Relaxed structures from a DFT study of Ti(NMe2)4 adsorbed on Si(100)-(2×1), with one H on each dimer atom

They can include metastable forms and reference structures, such as a clean host or a free molecule. Learned potentials proposed many of the starting structures, and made any amorphous part.

A slab (C8H48N4Si56Ti), relaxed in r2SCAN+rVV10 with the first 32 atoms held:
117
Lattice="10.8715 0 0 0 10.8715 0 0 0 34" pbc="T T F"
H 0.806 0.806 5.006
H 6.239 0.804 5
H 1.912 1.912 5.006
H 7.35 1.914 5
H 3.524 3.524 5.006
H 8.957 3.522 5
H 4.63 4.63 5.006
H 10.068 4.632 5
H 0.804 6.239 5
H 6.242 6.242 5.006
H 7.348 7.348 5.006
H 1.914 7.35 5
H 3.522 8.957 5
H 8.959 8.959 5.006
H 4.632 10.068 5
H 10.066 10.066 5.006
Si 0 0 5.928
Si 5.436 0 5.928
Si 2.718 2.718 5.928
Si 8.154 2.718 5.928
Si 0 5.436 5.928
Si 5.436 5.436 5.928
Si 2.718 8.154 5.928
Si 8.154 8.154 5.928
Si 4.077 1.359 7.287
Si 9.513 1.359 7.287
Si 1.359 4.077 7.287
Si 6.795 4.077 7.287
Si 4.077 6.795 7.287
Si 9.513 6.795 7.287
Si 1.359 9.513 7.287
Si 6.795 9.513 7.287
Si 8.131 0.022 8.645
Si 5.461 2.692 8.642
Si 10.848 2.742 8.643
Si 8.177 5.413 8.643
Si 2.694 5.46 8.643
Si 0.021 8.132 8.644
Si 5.414 8.177 8.644
Si 2.743 10.848 8.642
Si 1.359 1.359 9.914
Si 4.078 4.075 9.911
Si 6.797 6.796 9.919
Si 9.511 9.512 9.923
Si 6.795 1.357 10.087
Si 9.509 4.076 10.084
Si 1.356 6.797 10.082
Si 4.08 9.515 10.084
Si 0.001 0.004 11.232
Si 2.72 2.717 11.226
Si 5.436 5.431 11.226
Si 8.151 8.153 11.243
Si 5.438 -0.001 11.492
Si 8.152 2.715 11.488
Si 10.865 5.438 11.482
Si 2.718 8.158 11.477
Si 9.588 1.279 12.728
Si 3.999 1.438 12.726
Si 1.433 4.001 12.709
Si 6.714 4.151 12.725
Si 4.151 6.718 12.708
Si 9.434 6.869 12.736
Si 6.872 9.436 12.742
Si 1.286 9.592 12.721
Si 2.211 0.51 13.944
Si 0.509 2.217 13.934
Si 4.913 3.239 13.938
Si 3.213 4.938 13.928
Si 5.93 7.637 13.941
Si 10.373 8.663 13.942
Si 7.639 5.936 13.951
Si 8.67 10.362 13.955
H 2.596 0.13 15.337
H 0.14 2.626 15.32
H 5.266 2.885 15.342
H 2.835 5.318 15.323
H 8.009 5.54 15.343
H 5.504 7.995 15.325
H 10.767 8.295 15.335
H 8.337 10.736 15.362
H 7.885 2.252 15.556
H 6.044 0.548 16.201
H 8.296 8.007 16.218
C 8.036 2.385 16.643
H 10.793 10.82 16.744
H 9.083 2.639 16.81
H 7.023 9.104 16.764
H 7.417 3.246 16.941
C 7.793 8.415 17.113
C 6.291 0.84 17.236
H 0.958 1.306 17.206
N 7.682 1.202 17.381
H 5.626 1.673 17.509
C 0.477 0.391 17.579
H 7.291 7.566 17.604
H 10.299 7.711 17.63
H 1.279 10.559 17.853
H 6.037 10.866 17.888
N 8.724 9.076 17.987
Ti 8.673 0.05 18.543
C 9.751 8.175 18.464
N 10.469 0.67 18.695
H 9.324 7.358 19.066
H 10.476 8.707 19.085
H 0.756 2.228 19.517
C 0.296 1.271 19.805
H 6.984 2.047 19.974
H 1.107 0.623 20.171
N 7.906 0.192 20.29
H 10.478 1.455 20.63
C 7.083 1.287 20.751
H 8.665 9.212 20.922
H 6.073 0.945 21.028
C 8.04 10.028 21.289
H 7.516 1.766 21.642
H 7.063 9.603 21.568
H 8.498 10.419 22.21

A slab (C8H48N4Si56Ti), relaxed in r2SCAN+rVV10 with the first 32 atoms held:
117
Lattice="10.8715 0 0 0 10.8715 0 0 0 34" pbc="T T F"
H 0.806 0.806 5.006
H 6.239 0.804 5
H 1.912 1.912 5.006
H 7.35 1.914 5
H 3.524 3.524 5.006
H 8.957 3.522 5
H 4.63 4.63 5.006
H 10.068 4.632 5
H 0.804 6.239 5
H 6.242 6.242 5.006
H 7.348 7.348 5.006
H 1.914 7.35 5
H 3.522 8.957 5
H 8.959 8.959 5.006
H 4.632 10.068 5
H 10.066 10.066 5.006
Si 0 0 5.928
Si 5.436 0 5.928
Si 2.718 2.718 5.928
Si 8.154 2.718 5.928
Si 0 5.436 5.928
Si 5.436 5.436 5.928
Si 2.718 8.154 5.928
Si 8.154 8.154 5.928
Si 4.077 1.359 7.287
Si 9.513 1.359 7.287
Si 1.359 4.077 7.287
Si 6.795 4.077 7.287
Si 4.077 6.795 7.287
Si 9.513 6.795 7.287
Si 1.359 9.513 7.287
Si 6.795 9.513 7.287
Si 8.129 0.025 8.644
Si 5.459 2.694 8.645
Si 10.847 2.742 8.642
Si 8.176 5.414 8.644
Si 2.697 5.459 8.644
Si 0.023 8.131 8.644
Si 5.414 8.176 8.644
Si 2.744 10.847 8.643
Si 1.36 1.359 9.911
Si 4.079 4.077 9.92
Si 6.795 6.796 9.921
Si 9.51 9.514 9.917
Si 6.792 1.357 10.087
Si 9.509 4.076 10.082
Si 1.362 6.797 10.082
Si 4.082 9.513 10.085
Si 0.004 -0.001 11.226
Si 2.715 2.717 11.229
Si 5.441 5.433 11.238
Si 8.149 8.162 11.237
Si 8.15 2.718 11.486
Si 0 5.436 11.476
Si 2.725 8.154 11.485
Si 5.437 10.87 11.494
Si 9.591 1.281 12.714
Si 3.996 1.438 12.722
Si 1.432 4.004 12.717
Si 6.718 4.149 12.739
Si 4.158 6.717 12.727
Si 9.44 6.872 12.712
Si 6.871 9.437 12.748
Si 1.289 9.592 12.72
Si 2.202 0.518 13.939
Si 0.498 2.218 13.935
Si 4.915 3.222 13.947
Si 3.218 4.929 13.938
Si 7.661 5.943 13.942
Si 10.377 8.653 13.933
Si 8.683 10.36 13.94
Si 5.947 7.635 13.957
H 2.57 0.151 15.337
H 0.106 2.596 15.327
H 5.245 2.829 15.349
H 2.827 5.314 15.327
H 8.07 5.587 15.332
H 10.752 8.275 15.329
H 8.361 10.741 15.345
H 5.565 7.987 15.357
H 5.188 10.692 15.555
H 6.421 0.917 16.193
H 5.637 5.067 16.179
H 7.491 3.257 16.375
C 5.74 0.111 16.468
H 2.821 2.525 16.652
H 6.347 10.11 16.758
H 3.372 9.958 17.043
C 5.488 4.919 17.263
C 7.241 3.277 17.448
H 1.794 3.781 17.36
N 4.849 0.523 17.52
C 2.231 2.786 17.537
H 4.439 5.115 17.487
H 1.399 2.068 17.602
N 5.847 3.589 17.674
H 6.104 5.679 17.769
H 7.491 2.294 17.864
H 7.904 4.014 17.927
C 3.94 10.337 17.906
H 4.475 9.477 18.341
Ti 4.856 2.183 18.503
H 3.219 10.696 18.646
N 3.056 2.77 18.726
H 1.894 4.132 19.841
C 2.316 3.119 19.915
H 1.472 2.431 20.083
N 5.568 1.937 20.261
H 6.366 3.869 20.409
H 4.937 10.813 20.434
H 2.967 3.081 20.788
C 5.484 0.697 21
C 6.297 2.949 20.992
H 6.482 0.291 21.224
H 7.319 2.616 21.234
H 5.803 3.187 21.946
H 4.967 0.838 21.961

A slab (C8H48N4Si56Ti), relaxed in r2SCAN+rVV10 with the first 32 atoms held:
117
Lattice="10.8715 0 0 0 10.8715 0 0 0 34" pbc="T T F"
H 0.806 0.806 5.006
H 6.239 0.804 5
H 1.912 1.912 5.006
H 7.35 1.914 5
H 3.524 3.524 5.006
H 8.957 3.522 5
H 4.63 4.63 5.006
H 10.068 4.632 5
H 0.804 6.239 5
H 6.242 6.242 5.006
H 7.348 7.348 5.006
H 1.914 7.35 5
H 3.522 8.957 5
H 8.959 8.959 5.006
H 4.632 10.068 5
H 10.066 10.066 5.006
Si 0 0 5.928
Si 5.436 0 5.928
Si 2.718 2.718 5.928
Si 8.154 2.718 5.928
Si 0 5.436 5.928
Si 5.436 5.436 5.928
Si 2.718 8.154 5.928
Si 8.154 8.154 5.928
Si 4.077 1.359 7.287
Si 9.513 1.359 7.287
Si 1.359 4.077 7.287
Si 6.795 4.077 7.287
Si 4.077 6.795 7.287
Si 9.513 6.795 7.287
Si 1.359 9.513 7.287
Si 6.795 9.513 7.287
Si 8.129 0.023 8.642
Si 5.458 2.695 8.643
Si 10.849 2.743 8.644
Si 8.176 5.414 8.644
Si 2.694 5.46 8.642
Si 0.025 8.131 8.643
Si 5.414 8.178 8.646
Si 2.742 10.848 8.645
Si 1.361 1.361 9.917
Si 4.076 4.078 9.916
Si 6.795 6.796 9.922
Si 9.512 9.512 9.913
Si 6.789 1.355 10.083
Si 9.512 4.079 10.084
Si 1.364 6.8 10.084
Si 4.079 9.514 10.088
Si 10.868 0.003 11.226
Si 2.721 2.719 11.235
Si 5.429 5.439 11.234
Si 8.158 8.155 11.235
Si 5.434 -0.001 11.496
Si 8.146 2.716 11.476
Si 0.003 5.443 11.478
Si 2.723 8.157 11.492
Si 9.58 1.284 12.714
Si 3.997 1.438 12.739
Si 1.437 4.01 12.716
Si 6.712 4.148 12.715
Si 4.161 6.724 12.74
Si 9.445 6.874 12.726
Si 6.877 9.432 12.731
Si 1.279 9.595 12.718
Si 2.181 0.528 13.931
Si 0.488 2.23 13.925
Si 3.22 4.934 13.949
Si 7.659 5.925 13.928
Si 10.373 8.665 13.948
Si 8.664 10.367 13.946
Si 4.927 3.231 13.954
Si 5.966 7.636 13.953
H 2.5 0.177 15.341
H 0.113 2.602 15.322
H 5.312 2.858 15.35
H 2.825 5.31 15.339
H 8.043 5.506 15.308
H 10.78 8.29 15.335
H 8.28 10.758 15.336
H 5.633 8.003 15.362
H 4.95 10.281 15.608
H 3.261 8.477 15.731
H 8.491 8.224 16.413
H 5.51 6.173 16.711
C 4.894 10.357 16.709
C 3.253 8.603 16.829
H 4.165 0.278 16.934
H 2.429 9.294 17.059
H 5.873 10.682 17.069
H 7.745 6.821 17.195
H 3.023 7.636 17.28
N 4.518 9.101 17.313
H 4.356 5.038 17.418
C 8.264 7.762 17.39
C 5.301 5.571 17.602
H 6.095 4.812 17.687
H 8.471 10.422 17.718
H 9.231 7.517 17.857
N 7.469 8.628 18.221
Ti 5.625 8.27 18.641
C 8.179 9.828 18.599
N 5.215 6.404 18.782
H 9.105 9.593 19.147
H 7.557 10.458 19.238
H 3.697 10.467 19.711
H 3.88 5.152 19.833
C 4.855 5.647 19.958
H 5.593 4.86 20.175
N 5.244 9.182 20.265
C 4.318 10.241 20.579
H 4.788 6.301 20.829
H 4.843 0.29 20.877
H 6.818 8.056 21.082
C 6.104 8.834 21.375
H 3.657 9.963 21.413
H 6.687 9.7 21.724
H 5.53 8.454 22.233

A slab (C8H48N4Si56Ti), relaxed in r2SCAN+rVV10 with the first 32 atoms held:
117
Lattice="10.8715 0 0 0 10.8715 0 0 0 34" pbc="T T F"
H 0.806 0.806 5.006
H 6.239 0.804 5
H 1.912 1.912 5.006
H 7.35 1.914 5
H 3.524 3.524 5.006
H 8.957 3.522 5
H 4.63 4.63 5.006
H 10.068 4.632 5
H 0.804 6.239 5
H 6.242 6.242 5.006
H 7.348 7.348 5.006
H 1.914 7.35 5
H 3.522 8.957 5
H 8.959 8.959 5.006
H 4.632 10.068 5
H 10.066 10.066 5.006
Si 0 0 5.928
Si 5.436 0 5.928
Si 2.718 2.718 5.928
Si 8.154 2.718 5.928
Si 0 5.436 5.928
Si 5.436 5.436 5.928
Si 2.718 8.154 5.928
Si 8.154 8.154 5.928
Si 4.077 1.359 7.287
Si 9.513 1.359 7.287
Si 1.359 4.077 7.287
Si 6.795 4.077 7.287
Si 4.077 6.795 7.287
Si 9.513 6.795 7.287
Si 1.359 9.513 7.287
Si 6.795 9.513 7.287
Si 8.13 0.025 8.643
Si 5.459 2.693 8.644
Si 10.847 2.741 8.643
Si 8.178 5.413 8.643
Si 2.697 5.458 8.643
Si 0.023 8.13 8.644
Si 5.413 8.177 8.644
Si 2.742 10.849 8.643
Si 1.359 1.36 9.916
Si 4.078 4.075 9.919
Si 6.796 6.795 9.916
Si 9.512 9.515 9.916
Si 6.794 1.359 10.088
Si 9.51 4.075 10.085
Si 1.361 6.794 10.082
Si 4.08 9.516 10.084
Si 0.002 0 11.23
Si 2.714 2.719 11.235
Si 5.444 5.429 11.231
Si 8.149 8.161 11.231
Si 5.436 0.002 11.492
Si 8.151 2.717 11.491
Si 0.002 5.433 11.481
Si 2.721 8.155 11.479
Si 9.592 1.281 12.723
Si 3.998 1.442 12.728
Si 1.432 4 12.73
Si 6.717 4.149 12.74
Si 4.157 6.715 12.709
Si 9.439 6.875 12.709
Si 6.87 9.437 12.738
Si 1.288 9.589 12.721
Si 2.212 0.507 13.945
Si 3.223 4.94 13.938
Si 7.659 5.948 13.936
Si 5.941 7.634 13.94
Si 10.373 8.653 13.935
Si 8.675 10.357 13.94
Si 0.503 2.208 13.951
Si 4.92 3.228 13.959
H 2.598 0.117 15.333
H 0.108 2.582 15.342
H 2.835 5.361 15.316
H 8.07 5.602 15.327
H 5.545 7.976 15.336
H 10.747 8.271 15.33
H 8.327 10.728 15.342
H 5.271 2.827 15.356
H 7.661 3.046 15.669
H 5.159 0.243 16.36
H 2.535 2.755 16.393
H 6.47 9.933 16.503
H 8.02 1.679 16.742
C 7.803 2.747 16.721
H 6.019 4.872 16.668
C 5.609 10.371 17.028
H 8.69 3.288 17.086
H 3.663 3.921 17.093
H 4.873 9.565 17.174
C 2.961 3.125 17.343
N 6.644 3.032 17.526
H 2.166 0.607 17.59
C 6.347 4.442 17.63
H 2.129 3.571 17.91
H 7.222 5.018 17.965
N 3.611 2.073 18.079
N 6.008 0.103 18.282
H 5.544 4.616 18.358
C 2.685 1.029 18.463
Ti 5.474 1.914 18.542
H 7.561 9.619 18.727
H 3.209 0.21 18.965
H 1.911 1.406 19.15
C 6.642 10.033 19.17
H 5.983 9.18 19.395
H 7.702 3.009 20.149
H 6.904 10.519 20.11
N 5.748 2.296 20.396
C 6.967 2.85 20.94
H 3.83 1.679 20.985
C 4.741 2.1 21.414
H 6.785 3.814 21.439
H 7.413 2.179 21.69
H 4.473 3.047 21.907
H 5.093 1.415 22.2

The free adsorbate (C8H24N4Ti), relaxed in r2SCAN+rVV10:
37
C8H24N4Ti
Ti 0.006 -0.004 0.007
C -1.191 1.291 2.285
N -0.767 0.012 1.757
C -1.089 -1.084 2.637
H -2.275 1.314 2.475
H -0.687 1.525 3.234
H -0.961 2.096 1.58
H -0.603 -0.97 3.618
H -0.761 -2.029 2.203
H -2.172 -1.152 2.821
C -0.643 2.042 -2.143
N -1.059 1.043 -1.189
C -2.498 0.911 -1.119
H -1.049 3.035 -1.893
H 0.444 2.12 -2.165
H -0.99 1.799 -3.159
H -2.78 0.165 -0.37
H -2.923 0.595 -2.083
H -2.981 1.862 -0.845
C 2.408 1.485 1.127
N 1.772 0.731 0.074
C 2.665 0.472 -1.035
H 1.713 1.652 1.951
H 2.755 2.466 0.768
H 3.288 0.959 1.528
H 2.162 -0.121 -1.805
H 3.011 1.405 -1.504
H 3.56 -0.083 -0.716
C -0.721 -2.439 -1.67
N 0.057 -1.804 -0.635
C 1.067 -2.681 -0.083
H -1.463 -1.746 -2.068
H -0.087 -2.775 -2.505
H -1.249 -3.326 -1.29
H 1.654 -2.162 0.681
H 0.62 -3.569 0.387
H 1.765 -3.037 -0.856
